Relaxed structures: P6/mmm HfB2(0001) on R-3m GeSb2Te4(0001)

7 cells of HfB2(0001) on 4 of GeSb2Te4(0001), with [1-540] along [1-210]; the film is strained by +2.8% and +2.8% in the plane and −0.9% along its normal. The learned potential PET-MAD placed the film on the substrate, for up to three pairs of terminations. DFT then relaxed up to 6 Å on each side of the interface, with the rest of the substrate held and the rest of the film rigid, and the same atoms of each slab alone.

The interface (56 B, 8 Ge, 28 Hf, 16 Sb and 32 Te atoms), relaxed in r2SCAN+rVV10:
140
Lattice="8.5197 0 0 -4.2598 7.3783 0 0 0 51.84" pbc="T T F"
Te 0.002 2.46 6.512
Te 4.262 2.46 6.512
Te -2.128 6.149 6.512
Te 2.132 6.149 6.512
Sb 2.136 1.232 8.211
Sb 6.395 1.232 8.211
Sb 0.006 4.921 8.211
Sb 4.265 4.921 8.211
Te 0.001 0.002 10.221
Te 4.261 0.002 10.221
Te -2.129 3.692 10.221
Te 2.131 3.692 10.221
Ge 0 2.459 11.878
Ge 4.26 2.459 11.878
Ge -2.13 6.149 11.878
Ge 2.13 6.149 11.878
Te 2.13 1.23 13.566
Te 6.39 1.23 13.566
Te 0 4.919 13.566
Te 4.26 4.919 13.566
Sb 0 0 15.575
Sb 4.26 0 15.575
Sb -2.13 3.689 15.575
Sb 2.13 3.689 15.575
Te 0 2.459 17.275
Te 4.26 2.459 17.275
Te -2.13 6.149 17.275
Te 2.13 6.149 17.275
Te 2.13 1.23 20.23
Te 6.39 1.23 20.23
Te 0 4.919 20.23
Te 4.26 4.919 20.23
Sb 0 0 21.93
Sb 4.26 0 21.93
Sb -2.13 3.689 21.93
Sb 2.13 3.689 21.93
Te 0 2.459 23.939
Te 4.26 2.459 23.939
Te -2.13 6.149 23.939
Te 2.13 6.149 23.939
Ge 2.13 1.23 25.628
Ge 6.39 1.23 25.628
Ge 0 4.919 25.628
Ge 4.26 4.919 25.628
Te 2.16 3.701 27.13
Te -2.032 3.739 27.322
Te -0.024 7.324 27.276
Te 4.137 7.273 27.509
Sb 1.924 7.232 29.335
Sb -2.822 5.404 29.474
Sb 1.287 4.441 29.746
Sb 3.92 3.263 29.764
Te 3.564 6.269 32.543
Te 2.846 1.539 32.554
Te 6.421 2.478 32.58
Te 0.007 5.412 32.597
Hf 4.448 2.847 34.731
Hf 1.982 5.028 34.732
Hf 6.876 0.756 34.779
Hf 1.369 1.838 34.821
Hf -1.05 3.936 34.779
Hf -3.453 6.044 34.814
Hf -0.445 7.127 34.797
B 2.006 0.085 36.443
B 0.164 0.414 36.436
B 5.041 1.136 36.42
B 3.204 1.497 36.432
B -0.459 2.175 36.43
B 6.246 2.529 36.426
B 2.604 3.243 36.401
B 0.772 3.601 36.422
B 5.654 4.277 36.421
B 3.826 4.635 36.401
B 0.181 5.348 36.427
B -1.633 5.702 36.433
B 3.226 6.381 36.428
B 1.391 6.741 36.419
Hf 6.862 0.777 38.139
Hf 1.387 1.837 38.138
Hf 4.429 2.883 38.132
Hf -1.047 3.938 38.137
Hf 1.999 4.994 38.132
Hf -3.481 6.039 38.138
Hf -0.436 7.097 38.139
B 1.995 0.072 39.849
B 0.17 0.423 39.849
B 5.038 1.126 39.849
B 3.212 1.477 39.849
B -0.439 2.18 39.849
B 6.255 2.531 39.849
B 2.604 3.234 39.849
B 0.778 3.585 39.849
B 5.646 4.288 39.849
B 3.821 4.639 39.849
B 0.17 5.342 39.849
B -1.656 5.693 39.849
B 3.212 6.396 39.849
B 1.387 6.747 39.849
Hf 6.864 0.774 41.57
Hf 1.387 1.829 41.57
Hf 4.429 2.882 41.57
Hf -1.048 3.937 41.57
Hf 1.995 4.991 41.57
Hf -3.482 6.045 41.57
Hf -0.439 7.099 41.57
B 1.996 0.071 43.271
B 0.171 0.422 43.27
B 5.039 1.125 43.271
B 3.213 1.476 43.27
B -0.438 2.179 43.271
B 6.256 2.53 43.27
B 2.605 3.233 43.271
B 0.779 3.584 43.27
B 5.648 4.287 43.271
B 3.822 4.638 43.27
B 0.171 5.341 43.271
B -1.655 5.692 43.27
B 3.213 6.395 43.271
B 1.388 6.746 43.27
Hf 6.863 0.773 45.009
Hf 1.386 1.827 45.009
Hf 4.429 2.881 45.009
Hf -1.048 3.935 45.009
Hf 1.995 4.989 45.009
Hf -3.482 6.043 45.009
Hf -0.439 7.097 45.009
B 1.998 0.07 46.562
B 0.174 0.424 46.564
B 5.04 1.124 46.562
B 3.216 1.478 46.564
B -0.436 2.178 46.562
B 6.259 2.532 46.564
B 2.606 3.232 46.562
B 0.782 3.586 46.564
B 5.649 4.286 46.562
B 3.825 4.64 46.564
B 0.172 5.34 46.562
B -1.652 5.694 46.564
B 3.215 6.394 46.562
B 1.391 6.748 46.564

The strained slab of P6/mmm HfB2(0001) alone (56 B and 28 Hf atoms), relaxed in r2SCAN+rVV10:
84
Lattice="8.5197 0 0 -4.2598 7.3783 0 0 0 25.6" pbc="T T F"
Hf 6.705 0.366 6.913
Hf 1.228 1.42 6.913
Hf 4.27 2.474 6.913
Hf -1.206 3.528 6.913
Hf 1.836 4.582 6.913
Hf 4.879 5.636 6.913
Hf -0.598 6.69 6.913
B 0.007 0.018 8.557
B 4.882 0.715 8.557
B 3.05 1.072 8.557
B -0.595 1.769 8.557
B 6.093 2.126 8.557
B 2.448 2.823 8.557
B 0.616 3.18 8.557
B 5.491 3.877 8.557
B 3.659 4.234 8.557
B 0.014 4.931 8.557
B -1.818 5.288 8.557
B 3.057 5.985 8.557
B 1.224 6.342 8.557
B -2.421 7.039 8.557
Hf 6.705 0.366 10.279
Hf 1.228 1.42 10.279
Hf 4.27 2.474 10.279
Hf -1.207 3.528 10.279
Hf 1.836 4.582 10.279
Hf 4.879 5.636 10.279
Hf -0.598 6.69 10.279
B 0.01 0.015 11.988
B 4.879 0.718 11.988
B 3.053 1.069 11.988
B -0.598 1.772 11.988
B 6.096 2.123 11.988
B 2.445 2.826 11.988
B 0.619 3.177 11.988
B 5.487 3.88 11.988
B 3.662 4.231 11.988
B 0.011 4.934 11.988
B -1.815 5.285 11.988
B 3.053 5.988 11.988
B 1.228 6.339 11.988
B -2.424 7.042 11.988
Hf 6.705 0.366 13.709
Hf 1.228 1.42 13.709
Hf 4.27 2.474 13.709
Hf -1.207 3.528 13.709
Hf 1.836 4.582 13.709
Hf 4.879 5.636 13.709
Hf -0.598 6.69 13.709
B 0.011 0.014 15.409
B 4.88 0.717 15.409
B 3.054 1.068 15.409
B -0.597 1.771 15.409
B 6.097 2.122 15.409
B 2.446 2.825 15.409
B 0.62 3.176 15.409
B 5.489 3.879 15.409
B 3.663 4.23 15.409
B 0.012 4.933 15.409
B -1.814 5.284 15.409
B 3.054 5.987 15.409
B 1.229 6.338 15.409
B -2.423 7.041 15.409
Hf 6.704 0.365 17.148
Hf 1.227 1.419 17.148
Hf 4.27 2.473 17.148
Hf -1.207 3.527 17.148
Hf 1.836 4.581 17.148
Hf 4.878 5.635 17.148
Hf -0.598 6.689 17.148
B 0.015 0.015 18.703
B 4.881 0.715 18.701
B 3.057 1.069 18.703
B -0.596 1.77 18.701
B 6.1 2.124 18.703
B 2.447 2.823 18.701
B 0.623 3.178 18.703
B 5.49 3.878 18.701
B 3.666 4.232 18.703
B 0.013 4.932 18.701
B -1.811 5.286 18.703
B 3.056 5.986 18.701
B 1.232 6.34 18.703
B -2.421 7.04 18.701
